Relaxed structures: Imm2 SrSi6N8(100) on Ibam Ba2ZnAs2(010)

2 cells of SrSi6N8(100) on 2 of Ba2ZnAs2(010), with [001] along [101]; the film is strained by +3.7% and −2.5% in the plane and −0.1% along its normal. The learned potential PET-MAD placed the film on the substrate, for up to three pairs of terminations. DFT then relaxed up to 6 Å on each side of the interface, with the rest of the substrate held and the rest of the film rigid, and the same atoms of each slab alone.

The interface (32 As, 32 Ba, 80 N, 60 Si, 10 Sr and 16 Zn atoms), relaxed in r2SCAN+rVV10:
230
Lattice="6.543 6.8807 0 -6.543 6.8807 0 0 0 60.48" pbc="T T F"
Ba -0.002 5.43 7.741
Ba -3.271 8.343 7.743
Ba 3.272 8.343 7.743
Ba -0.002 12.31 7.741
As 0 2.061 8.192
As -3.276 4.833 8.192
As 3.267 4.833 8.192
As 0 8.942 8.192
Zn -1.635 3.45 9.638
Zn 1.639 3.448 9.637
Zn -1.635 10.33 9.638
Zn 1.639 10.329 9.637
As 0 4.838 11.024
As -3.271 8.931 11.023
As 3.272 8.931 11.023
As 0 11.719 11.024
Ba 0 1.338 11.48
Ba -3.273 5.554 11.482
Ba 3.27 5.554 11.482
Ba 0 8.219 11.48
Ba 0 4.784 14.426
Ba -3.272 8.978 14.426
Ba 3.272 8.978 14.426
Ba 0 11.664 14.426
As 0 1.385 14.849
As -3.272 5.495 14.849
As 3.271 5.495 14.849
As 0 8.266 14.849
Zn -4.907 6.881 16.295
Zn -1.636 6.881 16.295
Zn 1.636 6.881 16.295
Zn 4.907 6.881 16.295
As 0 5.495 17.741
As -3.272 8.266 17.741
As 3.272 8.266 17.741
As 0 12.376 17.741
Ba 0 2.097 18.164
Ba -3.271 4.784 18.164
Ba 3.272 4.784 18.164
Ba 0 8.978 18.164
Ba 0 5.537 21.145
Ba -3.272 8.224 21.145
Ba 3.272 8.224 21.145
Ba 0 12.418 21.145
As 0 2.055 21.568
As -3.272 4.826 21.568
As 3.272 4.826 21.568
As 0 8.936 21.568
Zn -1.636 3.44 23.013
Zn 1.636 3.44 23.013
Zn -1.636 10.321 23.013
Zn 1.636 10.321 23.013
As 0 4.826 24.459
As -3.271 8.936 24.459
As 3.271 8.936 24.459
As 0 11.706 24.459
Ba 0 1.343 24.882
Ba -3.271 5.537 24.882
Ba 3.271 5.537 24.882
Ba 0 8.224 24.882
Ba -3.42 9.18 27.773
Ba 0.082 11.609 27.819
Ba 0.051 4.782 27.936
Ba 3.358 8.939 27.923
As -3.182 5.584 28.185
As 0.212 8.168 28.218
As 0.049 1.356 28.276
As 3.432 5.53 28.279
Zn -1.7 7.205 29.341
Zn 5.065 6.844 29.744
Zn -4.859 6.909 29.685
Zn 1.86 6.611 29.912
As -3.296 8.512 30.961
As 0.116 12.225 31.006
As 0.467 4.921 31.201
As 3.481 8.158 31.206
Ba 0.26 8.853 31.447
Ba -2.878 5.11 31.463
Ba 0.08 1.837 31.937
Ba 3.659 4.75 31.88
N -1.418 6.899 32.836
N 1.875 10.402 32.849
Si -0.03 6.069 33.263
Si -2.314 8.23 33.258
Si 3.172 9.435 33.314
Si 1.015 11.779 33.285
N -1.566 9.759 33.435
N -1.883 3.356 33.473
N -4.748 6.365 33.478
N 1.342 6.99 33.492
Si -1.944 4.466 34.777
N -0.367 5.219 34.83
Si -3.702 6.311 34.806
N -3.04 7.933 34.85
Si 1.25 7.988 34.831
Si -0.496 9.79 34.779
N 0.19 11.409 34.824
N 2.837 8.713 34.886
Sr 1.94 3.563 35.32
Sr 5.173 7.029 35.287
N -2.053 3.573 36.319
N -4.65 6.259 36.322
N 1.189 7.036 36.34
N -1.422 9.731 36.298
Si -0.201 6.004 36.404
Si -2.296 8.224 36.415
Si 3.067 9.474 36.437
Si 0.96 11.671 36.409
N 0.207 1.783 36.487
N 3.465 5.247 36.487
N -1.498 6.878 37.045
N 1.764 10.339 37.063
Si -0.656 3.085 37.192
Si 2.597 6.546 37.193
Si -5.102 7.703 37.186
Si -1.848 11.166 37.188
N 0.276 4.562 37.352
N 3.534 8.018 37.363
N -3.696 8.705 37.367
N -0.437 12.16 37.358
N -1.231 2.688 38.795
Si 1.233 4.597 38.795
Sr -2.937 5.359 38.792
N 2.041 6.128 38.795
N -5.444 7.098 38.797
Si 4.504 8.037 38.795
Sr 0.335 8.8 38.792
Si -3.675 9.679 38.796
N -2.172 10.539 38.797
Si -0.404 13.12 38.796
N 0.258 4.565 40.236
N 3.529 8.005 40.236
N -3.68 8.696 40.223
N -0.409 12.136 40.223
Si -0.629 3.065 40.403
Si 2.642 6.505 40.403
N -1.438 6.929 40.426
Si -5.115 7.738 40.402
N 1.833 10.37 40.426
Si -1.843 11.178 40.402
N 0.195 1.769 41.091
N 3.466 5.209 41.091
Si -0.207 6.017 41.117
Si -2.265 8.226 41.114
Si 3.064 9.457 41.117
Si 1.007 11.666 41.114
N -2.045 3.536 41.295
N -4.653 6.286 41.284
N 1.227 6.976 41.295
N -1.382 9.726 41.284
Sr 1.97 3.639 42.718
Si -2.04 4.519 42.722
N -0.536 5.378 42.723
Si -3.674 6.317 42.721
Sr 5.242 7.079 42.718
N -2.866 7.848 42.721
Si 1.232 7.959 42.722
N 2.735 8.818 42.723
Si -0.403 9.757 42.721
N 0.405 11.289 42.721
N -2.044 3.535 44.149
N 1.227 6.976 44.149
N -4.649 6.285 44.162
N -1.378 9.726 44.162
Si -0.207 6.018 44.328
Si -2.265 8.225 44.328
Si 3.064 9.458 44.328
Si 1.006 11.666 44.328
N 0.197 1.769 44.352
N 3.469 5.209 44.352
Si -0.629 3.065 45.04
Si 2.643 6.505 45.04
N -1.441 6.929 45.017
Si -5.114 7.737 45.043
N 1.83 10.37 45.017
Si -1.843 11.177 45.043
N 0.254 4.566 45.21
N 3.525 8.006 45.21
N -3.68 8.696 45.221
N -0.409 12.136 45.221
N -1.231 2.688 46.647
Si 1.233 4.597 46.648
Sr -2.937 5.359 46.644
N 2.041 6.128 46.647
N -5.444 7.098 46.649
Si 4.504 8.037 46.648
Sr 0.335 8.8 46.644
Si -3.675 9.679 46.648
N -2.172 10.539 46.649
Si -0.404 13.12 46.648
N 0.281 4.562 48.1
N 3.552 8.002 48.1
N -3.697 8.702 48.074
N -0.425 12.142 48.074
Si -5.11 7.716 48.244
Si -1.839 11.156 48.244
Si -0.647 3.085 48.254
Si 2.625 6.525 48.254
N -1.465 6.898 48.322
N 1.807 10.338 48.322
N 0.218 1.794 48.961
N 3.49 5.234 48.961
Si -0.194 6.018 48.982
Si -2.288 8.209 48.966
Si 3.078 9.458 48.982
Si 0.984 11.649 48.966
N -2.049 3.568 49.133
N -4.681 6.271 49.123
N 1.223 7.008 49.133
N -1.409 9.711 49.123
Sr 2.056 3.579 50.284
Sr 5.327 7.02 50.284
N -0.494 5.332 50.593
N -3.001 7.869 50.566
N 2.777 8.772 50.593
N 0.27 11.309 50.566
Si -2.008 4.477 50.662
Si -3.804 6.323 50.666
Si 1.264 7.918 50.662
Si -0.532 9.764 50.666
N -1.952 3.416 51.984
N -4.917 6.339 51.958
Si -0.223 6.32 51.991
N 1.32 6.856 51.984
Si -2.055 8.195 51.976
N -1.645 9.779 51.958
Si 3.049 9.761 51.991
Si 1.217 11.635 51.976
N -1.567 6.847 52.769
N 1.705 10.287 52.769

The strained slab of Imm2 SrSi6N8(100) alone (80 N, 60 Si and 10 Sr atoms), relaxed in r2SCAN+rVV10:
150
Lattice="6.543 6.8807 0 -6.543 6.8807 0 0 0 33.6" pbc="T T F"
N -1.533 6.926 6.727
N 1.739 10.366 6.727
N -1.943 3.434 7.548
Si -0.224 6.363 7.532
N 1.328 6.875 7.548
Si -2.054 8.236 7.549
Si 3.047 9.803 7.532
Si 1.217 11.676 7.549
N -4.944 6.391 7.603
N -1.673 9.832 7.604
Si -2.023 4.509 8.853
N -0.53 5.389 8.936
Si -3.79 6.333 8.861
Si 1.249 7.95 8.853
N 2.742 8.829 8.936
Si -0.519 9.773 8.861
N -2.974 7.869 8.97
N 0.297 11.31 8.97
Sr 2.123 3.608 9.183
Sr 5.394 7.048 9.184
N -2.056 3.601 10.392
N -4.667 6.287 10.414
N 1.215 7.041 10.392
N -1.396 9.727 10.414
Si -0.198 6.046 10.545
Si 3.073 9.487 10.545
N 0.216 1.812 10.553
N 3.488 5.252 10.553
Si -2.279 8.227 10.568
Si 0.992 11.668 10.568
N -1.46 6.924 11.237
N 1.812 10.364 11.237
Si -0.645 3.111 11.256
Si 2.626 6.551 11.256
Si -5.109 7.742 11.272
Si -1.837 11.182 11.272
N 0.283 4.587 11.42
N 3.554 8.027 11.42
N -3.697 8.73 11.448
N -0.425 12.17 11.448
N -1.229 2.712 12.873
Si 1.234 4.621 12.873
Sr -2.936 5.384 12.87
N 2.042 6.153 12.873
N -5.442 7.123 12.875
Si 4.506 8.062 12.873
Sr 0.336 8.824 12.87
Si -3.674 9.704 12.874
N -2.171 10.563 12.875
Si -0.402 13.144 12.874
N 0.259 4.59 14.313
N 3.531 8.03 14.313
N -3.679 8.72 14.301
N -0.407 12.161 14.301
Si -0.628 3.089 14.48
Si 2.643 6.53 14.48
N -1.437 6.954 14.504
Si -5.113 7.763 14.48
N 1.835 10.395 14.504
Si -1.842 11.203 14.48
N 0.196 1.794 15.169
N 3.468 5.234 15.169
Si -0.205 6.041 15.195
Si -2.263 8.25 15.192
Si 3.066 9.482 15.195
Si 1.008 11.69 15.192
N -2.043 3.56 15.373
N -4.652 6.31 15.361
N 1.228 7 15.373
N -1.38 9.751 15.361
Sr 1.972 3.664 16.796
Si -2.038 4.543 16.8
N -0.535 5.402 16.801
Si -3.673 6.341 16.799
Sr 5.243 7.104 16.796
N -2.865 7.873 16.799
Si 1.233 7.984 16.8
N 2.737 8.843 16.801
Si -0.401 9.782 16.799
N 0.406 11.313 16.799
N -2.043 3.56 18.227
N -4.648 6.31 18.239
N 1.228 7 18.227
N -1.376 9.75 18.239
N 0.199 1.794 18.43
N 3.47 5.234 18.43
Si -0.206 6.042 18.406
Si -2.264 8.25 18.406
Si 3.066 9.483 18.406
Si 1.008 11.69 18.406
Si -0.627 3.09 19.118
Si 2.644 6.53 19.118
N -1.44 6.954 19.095
Si -5.113 7.761 19.121
N 1.832 10.394 19.095
Si -1.841 11.202 19.121
N 0.255 4.59 19.288
N 3.527 8.031 19.288
N -3.679 8.721 19.299
N -0.407 12.161 19.299
N -1.229 2.712 20.725
Si 1.234 4.621 20.725
Sr -2.936 5.384 20.722
N 2.042 6.153 20.725
N -5.442 7.123 20.727
Si 4.506 8.062 20.725
Sr 0.336 8.824 20.722
Si -3.674 9.704 20.726
N -2.171 10.563 20.727
Si -0.402 13.144 20.726
N 0.282 4.587 22.178
N 3.554 8.027 22.178
N -3.695 8.726 22.152
N -0.424 12.167 22.152
Si -0.645 3.109 22.331
Si 2.626 6.55 22.331
Si -5.109 7.741 22.322
Si -1.837 11.181 22.322
N -1.463 6.922 22.4
N 1.808 10.362 22.4
N 0.22 1.818 23.039
N 3.491 5.259 23.039
Si -2.287 8.233 23.044
Si 0.985 11.674 23.044
Si -0.192 6.042 23.06
Si 3.079 9.483 23.06
N -2.047 3.592 23.21
N -4.68 6.295 23.201
N 1.224 7.033 23.21
N -1.408 9.735 23.201
Sr 2.057 3.604 24.362
Sr 5.329 7.044 24.362
N -3 7.893 24.644
N 0.272 11.334 24.644
Si -2.006 4.502 24.74
N -0.493 5.356 24.671
Si -3.802 6.348 24.744
Si 1.265 7.942 24.74
N 2.779 8.796 24.671
Si -0.531 9.788 24.744
N -4.915 6.364 26.036
N -1.644 9.804 26.036
N -1.95 3.44 26.062
Si -0.221 6.345 26.069
N 1.321 6.881 26.062
Si -2.053 8.219 26.054
Si 3.05 9.785 26.069
Si 1.218 11.66 26.054
N -1.565 6.872 26.847
N 1.706 10.312 26.847
